Relaxed structures from a DFT study of interstitial H near the interface of SiO2 on the polar faces of 4H-SiC

They can include metastable forms and reference structures, such as a clean host or a free molecule. Learned potentials proposed many of the starting structures, and made any amorphous part.

A periodic cell (C182H17O126Si240, charge +1), relaxed in HSE06:
565
Lattice="10.6704 11.089 0 -11.524 11.089 0 -0.8096 0.6209 25.9901" pbc="T T T"
C 4.061 4.632 0.514
C 3.632 15.721 0.513
C 3.169 7.623 0.64
C 2.741 18.712 0.638
C 0.97 5.299 0.735
C -4.942 6.861 0.713
C 6.156 6.862 0.716
C -2.824 9.032 0.711
C 8.274 9.031 0.716
C -3.56 12.135 0.745
C 7.537 12.134 0.746
C -6.586 12.721 0.658
C 4.509 12.721 0.661
C 0.543 16.388 0.735
C 1.888 2.38 0.774
C -1.082 3.05 0.803
C -1.912 6.067 0.815
C 0.183 8.289 0.817
C -5.79 9.816 0.79
C 5.306 9.816 0.794
C -8.778 10.56 0.771
C 2.318 10.56 0.773
C -0.672 11.203 0.779
C 10.425 11.202 0.78
C 1.461 13.469 0.775
C -1.509 14.14 0.803
C -4.491 14.979 0.792
C 6.605 14.978 0.791
C -2.34 17.156 0.818
C -0.244 19.378 0.817
Si 2.752 5.85 1.182
Si -7.895 13.985 1.243
Si 3.201 13.985 1.245
Si 2.325 16.94 1.181
Si -6.222 8.085 1.341
Si 4.876 8.085 1.344
Si -4.063 10.327 1.283
Si 7.034 10.326 1.284
Si -5.788 16.218 1.305
Si 5.309 16.217 1.303
Si 0.608 3.578 1.398
Si -2.36 4.319 1.401
Si -0.226 6.584 1.447
Si -3.244 7.321 1.357
Si 1.895 8.818 1.356
Si -1.116 9.5 1.387
Si -7.062 11.042 1.371
Si 4.035 11.042 1.374
Si -10.064 11.75 1.393
Si 1.033 11.75 1.394
Si -4.926 13.264 1.364
Si 6.171 13.264 1.364
Si 0.181 14.667 1.399
Si -2.787 15.408 1.403
Si -0.653 17.673 1.448
Si -3.67 18.41 1.361
Si 1.468 19.908 1.354
Si -1.542 20.589 1.389
Si -1.891 12.454 1.511
Si 9.207 12.453 1.511
C 2.751 5.842 3.132
C 2.324 16.931 3.132
C -3.222 7.319 3.239
C -6.22 8.072 3.224
C 4.877 8.072 3.226
C 1.905 8.805 3.242
C -4.063 10.312 3.199
C 7.033 10.312 3.201
C -7.062 11.035 3.249
C -4.93 13.24 3.247
C 6.167 13.24 3.248
C -7.903 13.986 3.17
C 3.194 13.986 3.171
C -5.797 16.2 3.204
C 5.3 16.2 3.203
C -3.649 18.408 3.242
C 1.478 19.894 3.24
C 0.619 3.608 3.274
C -2.362 4.357 3.272
C -0.222 6.571 3.298
C -1.098 9.521 3.267
C 4.035 11.036 3.251
C -10.055 11.756 3.271
C 1.042 11.756 3.272
C -1.922 12.477 3.344
C 9.175 12.476 3.344
C 0.192 14.697 3.274
C -2.789 15.445 3.273
C -0.649 17.66 3.299
C -1.525 20.61 3.269
Si 2.342 4.125 3.827
Si 4.447 6.341 3.829
Si -4.506 8.571 3.839
Si 6.591 8.572 3.841
Si -6.215 14.476 3.849
Si 4.882 14.476 3.849
Si 1.915 15.214 3.827
Si 4.02 17.43 3.828
Si 0.21 1.895 3.928
Si -0.653 4.843 3.898
Si -3.661 5.594 3.858
Si 1.497 7.071 3.857
Si -1.517 7.803 3.893
Si -7.491 9.307 3.87
Si 3.606 9.307 3.872
Si 0.618 10.025 3.886
Si -2.372 10.75 3.905
Si 8.725 10.75 3.906
Si -5.354 11.517 3.867
Si 5.744 11.517 3.868
Si -8.339 12.267 3.862
Si 2.758 12.267 3.863
Si -0.216 12.984 3.929
Si -3.226 13.722 3.897
Si 7.871 13.722 3.897
Si -1.079 15.933 3.899
Si -4.088 16.684 3.86
Si 1.07 18.161 3.856
Si -1.943 18.893 3.894
Si 0.191 21.115 3.886
C 2.343 4.125 5.737
C -3.657 5.596 5.749
C 4.452 6.344 5.732
C -4.509 8.565 5.738
C 6.588 8.566 5.739
C -6.213 14.47 5.748
C 4.884 14.47 5.748
C 1.916 15.214 5.738
C 4.025 17.432 5.731
C 0.2 1.897 5.801
C -0.655 4.849 5.775
C 1.493 7.073 5.751
C -1.514 7.807 5.774
C -7.491 9.304 5.763
C 3.606 9.304 5.765
C 0.62 10.029 5.78
C -2.375 10.754 5.784
C 8.722 10.754 5.785
C -5.355 11.506 5.758
C 5.741 11.506 5.76
C -8.341 12.262 5.763
C 2.756 12.262 5.765
C -0.227 12.986 5.802
C -3.228 13.721 5.776
C 7.869 13.721 5.776
C -1.082 15.938 5.776
C -4.084 16.685 5.75
C 1.066 18.162 5.751
C -1.941 18.896 5.775
C 0.194 21.118 5.779
Si 0.64 3.628 6.382
Si -2.371 4.361 6.374
Si 2.762 5.843 6.383
Si -0.217 6.578 6.371
Si -3.234 7.327 6.362
Si -6.214 8.067 6.37
Si 4.884 8.067 6.372
Si 1.907 8.798 6.391
Si -1.088 9.531 6.4
Si -4.084 10.277 6.396
Si 7.014 10.277 6.398
Si -7.061 11.026 6.391
Si 4.036 11.026 6.393
Si -10.043 11.757 6.405
Si 1.054 11.757 6.405
Si -1.947 12.484 6.386
Si 9.151 12.484 6.387
Si -4.94 13.226 6.378
Si 6.158 13.226 6.379
Si -7.912 13.982 6.388
Si 3.185 13.982 6.388
Si 0.213 14.718 6.382
Si -2.798 15.45 6.374
Si -5.796 16.2 6.361
Si 5.301 16.2 6.36
Si 2.335 16.933 6.383
Si -0.643 17.668 6.371
Si -3.661 18.417 6.363
Si 1.48 19.887 6.39
Si -1.514 20.62 6.401
C -0.213 6.583 8.247
C -3.237 7.334 8.238
C -5.799 16.203 8.244
C 5.298 16.202 8.244
C -0.639 17.672 8.248
C -3.663 18.424 8.239
C 0.645 3.629 8.259
C -2.367 4.358 8.252
C 2.759 5.843 8.281
C -6.212 8.065 8.266
C 4.885 8.066 8.267
C -9.191 8.798 8.281
C 1.906 8.799 8.283
C -1.087 9.536 8.285
C -4.085 10.28 8.288
C 7.012 10.281 8.289
C -7.064 11.022 8.287
C 4.032 11.022 8.291
C -10.045 11.76 8.294
C 1.051 11.76 8.296
C -1.948 12.48 8.26
C 9.149 12.481 8.259
C -4.945 13.216 8.26
C 6.153 13.216 8.261
C -7.911 13.976 8.286
C 3.185 13.975 8.288
C 0.218 14.718 8.261
C -2.794 15.448 8.252
C 2.332 16.932 8.281
C -1.514 20.625 8.284
Si -1.057 3.106 8.847
Si -1.935 6.116 8.823
Si -1.486 14.196 8.845
Si -4.535 14.948 8.833
Si 6.564 14.948 8.834
Si -2.362 17.207 8.823
Si 1.052 5.347 8.909
Si -4.934 6.832 8.886
Si -7.909 7.567 8.914
Si 3.189 7.566 8.915
Si 0.197 8.3 8.899
Si -2.802 9.046 8.9
Si -5.791 9.784 8.919
Si 5.308 9.785 8.922
Si -8.766 10.524 8.914
Si 2.33 10.524 8.916
Si -11.762 11.268 8.907
Si -0.665 11.266 8.905
Si -3.653 12.007 8.911
Si 7.447 12.008 8.915
Si -6.643 12.742 8.938
Si 4.456 12.742 8.939
Si -9.614 13.491 8.924
Si 1.483 13.491 8.923
Si -7.491 15.698 8.916
Si 3.607 15.699 8.916
Si 0.625 16.437 8.908
Si -5.361 17.922 8.887
Si -0.229 19.392 8.9
Si -3.228 20.137 8.902
C -1.045 3.094 10.707
C -1.936 6.121 10.671
C -1.474 14.183 10.708
C -4.543 14.938 10.684
C 6.555 14.937 10.684
C -2.363 17.212 10.671
C 1.051 5.343 10.818
C -4.933 6.83 10.783
C -7.905 7.568 10.82
C 3.192 7.568 10.821
C 0.193 8.295 10.79
C -2.803 9.045 10.795
C -5.79 9.784 10.824
C 5.306 9.786 10.827
C -8.77 10.525 10.803
C 2.323 10.527 10.811
C -11.766 11.275 10.798
C -0.671 11.275 10.801
C -3.65 12.012 10.823
C 7.45 12.013 10.825
C -9.616 13.5 10.829
C 1.479 13.498 10.834
C -7.487 15.699 10.822
C 3.61 15.699 10.823
C 0.624 16.433 10.82
C -5.36 17.921 10.784
C -0.234 19.385 10.79
C -3.23 20.136 10.797
C -6.646 12.74 10.867
C 4.451 12.74 10.869
Si -2.366 4.354 11.088
Si -2.796 15.447 11.086
Si -5.326 5.093 11.385
Si 2.763 5.843 11.45
Si -0.259 6.559 11.392
Si -3.217 7.297 11.383
Si -9.202 8.801 11.415
Si 1.895 8.796 11.413
Si -1.087 9.539 11.388
Si -4.08 10.278 11.433
Si 7.018 10.282 11.438
Si -10.053 11.766 11.405
Si 1.041 11.766 11.404
Si -1.945 12.515 11.436
Si -4.924 13.256 11.444
Si 6.179 13.255 11.448
Si 0.174 14.714 11.442
Si -5.756 16.184 11.384
Si 2.337 16.934 11.449
Si -0.687 17.653 11.393
Si -3.644 18.391 11.383
Si -1.512 20.634 11.392
Si -1.51 1.427 11.45
Si 0.603 3.622 11.454
Si -6.198 8.06 11.46
Si 4.899 8.061 11.461
Si -7.077 10.999 11.477
Si 4.021 11 11.479
Si -7.925 13.991 11.498
Si 3.175 13.992 11.494
C -2.36 4.337 12.811
C -2.788 15.429 12.811
C -5.281 5.081 13.265
C -0.287 6.529 13.294
C -3.199 7.267 13.28
C -9.221 8.797 13.289
C 1.877 8.794 13.29
C -1.085 9.555 13.261
C -4.079 10.278 13.323
C 7.016 10.282 13.327
C -10.048 11.767 13.263
C 1.038 11.768 13.286
C -5.709 16.172 13.264
C -0.715 17.622 13.294
C -3.625 18.36 13.28
C -1.51 20.648 13.261
C -1.515 1.453 13.426
C 0.563 3.626 13.407
C 2.783 5.859 13.355
C -6.18 8.055 13.403
C 4.917 8.056 13.405
C -7.078 10.981 13.401
C 4.012 10.982 13.408
C -1.957 12.539 13.43
C -4.907 13.268 13.378
C 6.192 13.267 13.38
C 0.132 14.718 13.412
C 2.355 16.949 13.356
C -7.942 14.012 13.462
C 3.153 14.012 13.462
Si -0.905 4.789 13.84
Si -3.46 5.433 13.787
Si -1.505 7.806 13.84
Si -1.34 15.892 13.839
Si -3.892 16.531 13.783
Si -1.931 18.907 13.842
Si -2.741 2.881 13.869
Si -6.542 6.298 13.918
Si 4.552 6.299 13.917
Si 1.418 7.066 13.89
Si -10.481 10.048 13.88
Si 0.611 10.029 13.87
Si -2.376 10.764 13.922
Si 8.727 10.777 13.924
Si -0.228 12.971 13.916
Si -3.184 13.979 13.867
Si 0.991 18.164 13.89
Si 0.223 1.873 13.989
Si 2.244 4.195 14.038
Si -4.436 8.523 13.955
Si 6.662 8.529 13.958
Si -7.544 9.216 14.028
Si 3.555 9.213 14.03
Si -5.357 11.518 13.956
Si 5.742 11.522 13.965
Si -8.365 12.237 13.96
Si 2.736 12.244 13.953
Si -6.179 14.507 13.958
Si 4.925 14.505 13.957
Si 1.823 15.29 14.034
C -2.379 4.405 15.128
C -2.809 15.499 15.128
H 1.26 7.144 15.338
H 0.83 18.23 15.337
O -6.307 6.159 15.547
O 4.791 6.165 15.547
O -1.555 7.944 15.471
O -10.429 10.215 15.524
O 0.669 10.188 15.529
O -1.988 19.034 15.472
O 0.427 1.658 15.649
O -4.102 8.567 15.586
O 6.99 8.564 15.588
O -7.775 8.944 15.646
O -2.349 10.514 15.558
O 8.732 10.516 15.554
O -5.444 11.529 15.574
O 5.621 11.54 15.581
O -8.571 12.116 15.591
O 2.497 12.14 15.595
O -5.999 14.726 15.588
O 5.078 14.715 15.588
O 1.992 4.485 15.655
O 3.315 8.949 15.653
O -0.036 12.705 15.707
O 1.553 15.564 15.652
Si -2.608 8.998 16.121
Si -3.037 20.096 16.12
H -2.396 4.445 16.213
Si 1.153 11.548 16.246
Si -9.997 11.633 16.213
H -2.829 15.547 16.212
H -0.754 12.867 16.422
Si -6.339 16.008 16.515
Si 4.756 16.001 16.515
H -0.707 1.756 17.08
Si 2.399 5.129 17.091
O 2.439 6.746 17.088
Si 3.079 8.235 17.105
Si -8.027 8.255 17.105
Si -5.273 11.832 17.131
Si 5.783 11.844 17.144
Si 1.972 16.234 17.076
O 2.012 17.845 17.079
O -3.975 12.804 17.274
O 7.009 12.869 17.331
O -7.643 15.659 17.399
O 3.443 15.661 17.395
O -4.833 5.268 17.652
O -2.341 8.948 17.689
O -6.565 12.605 17.729
O 4.443 12.552 17.742
O -5.261 16.374 17.658
O -2.775 20.045 17.687
O -6.57 8.196 17.786
O 4.53 8.188 17.793
O -9.874 11.495 17.814
O 1.195 11.476 17.846
O -1.424 12.879 17.802
O -1.091 1.53 17.937
O -5.025 10.409 17.867
O 6.051 10.413 17.861
O -9.024 9.098 18.059
O 2.078 9.098 18.055
O 1.511 4.584 18.325
O 1.068 15.679 18.302
H -0.728 13.09 18.442
Si 8.178 13.238 18.384
Si -2.921 13.296 18.37
O -2.378 3.771 18.502
O -2.861 14.899 18.54
Si -5.525 9.068 18.636
Si 5.569 9.076 18.638
O -2.154 6.473 18.698
O -2.582 17.588 18.721
Si -2.712 7.977 18.926
Si -9.623 10.324 18.932
Si -3.14 19.1 18.936
O -4.321 8.067 19.028
Si 1.479 10.283 18.969
O -4.75 19.174 19.041
Si -6.951 13.321 19.136
Si 4.108 13.307 19.139
Si -5.221 5.036 19.249
O -8.514 13.698 19.261
O 2.537 13.688 19.257
Si -5.669 16.15 19.252
O -6.028 14.589 19.435
O 5.023 14.58 19.42
Si -2.398 5.064 19.477
Si -2.862 16.204 19.513
Si 1.895 3.705 19.647
Si 1.457 14.816 19.628
H -6.261 5.946 19.721
O 0.053 10.016 19.66
O -3.26 12.518 19.737
H -6.733 17.037 19.709
O -0.355 21.112 19.66
O 7.748 12.543 19.781
O -6.233 9.553 19.987
O 4.848 9.558 19.985
O -3.873 5.214 20.125
O -8.581 10.667 20.145
O 0.06 14.106 20.109
O -4.335 16.367 20.148
O 0.543 2.998 20.183
O 2.501 10.64 20.183
O -2.057 8.581 20.259
O -6.545 12.244 20.257
O 4.502 12.254 20.285
O -2.482 19.701 20.264
O -1.297 4.849 20.63
Si -7.036 10.767 20.659
Si 4.058 10.763 20.683
O -1.76 15.945 20.657
Si -1.012 9.661 20.831
Si -1.428 20.785 20.823
O 2.448 4.65 20.87
O 1.997 15.741 20.858
Si -0.502 3.595 21.283
O -1.845 10.96 21.317
O 9.257 10.984 21.32
Si -2.841 12.235 21.276
Si 8.252 12.256 21.283
Si -0.951 14.689 21.278
O -1.551 2.466 21.727
O -1.973 13.536 21.713
O 1.067 6.688 21.763
O 0.622 17.772 21.762
O -0.233 8.992 22.073
O -0.662 20.093 22.07
Si 1.669 5.236 22.174
O -6.581 10.691 22.21
O 4.532 10.681 22.225
O -4.183 12.029 22.166
O 6.927 12.03 22.206
Si 1.233 16.329 22.173
O 0.426 4.21 22.479
O 0.006 15.273 22.455
Si 0.207 7.614 22.773
Si -0.228 18.717 22.768
Si -5.473 11.533 23.055
Si 5.635 11.533 23.074
O -1.115 6.776 23.222
O -1.545 17.869 23.223
O 2.544 5.488 23.509
O 2.112 16.569 23.503
O -6.292 12.664 23.834
O 4.8 12.659 23.842
O 0.73 18.998 24.045
O -2.265 4.458 24.129
O 1.155 7.909 24.053
O -2.685 15.547 24.124
O -7.394 14.789 24.245
O 3.697 14.787 24.244
O -1.345 2.029 24.336
O -6.025 5.997 24.323
O -7.162 8.188 24.286
O 3.937 8.188 24.289
O -4.424 8.251 24.304
O -8.722 10.114 24.348
O 2.374 10.113 24.349
O -4.916 10.658 24.277
O 6.175 10.657 24.304
O -1.773 13.118 24.331
O -6.446 17.086 24.328
O -4.848 19.34 24.306
O -2.38 10.376 24.357
O -11.095 11.257 24.352
O 0.001 11.258 24.351
O -8.886 12.668 24.381
O 2.207 12.669 24.383
O -2.807 21.463 24.361
Si -1.504 5.871 24.496
Si -1.933 16.964 24.497
Si -7.838 16.262 24.62
Si 3.256 16.26 24.619
Si -5.781 7.516 24.838
Si 5.319 7.517 24.84
Si -8.657 8.563 24.78
Si 2.442 8.562 24.783
Si -3.78 9.676 24.847
Si -7.435 13.292 24.763
Si 3.658 13.291 24.767
Si 7.319 9.675 24.854
Si -9.596 11.325 24.921
Si 1.501 11.323 24.923
Si -1.463 11.63 24.909
Si 9.634 11.63 24.909
Si -2.3 3.12 25.072
Si -2.726 14.21 25.072
O -0.097 5.663 25.315
O -0.524 16.755 25.314
O -2.539 6.763 25.373
O -4.076 13.233 25.36
O 7.019 13.232 25.361
O -2.971 17.849 25.375
H 0.995 3.009 25.67
H -0.646 8.865 25.713
H -6.63 10.448 25.688
H 4.466 10.448 25.692
H 0.568 14.097 25.671
H -5.27 15.587 25.688
H 5.827 15.585 25.687
H -1.074 19.955 25.713
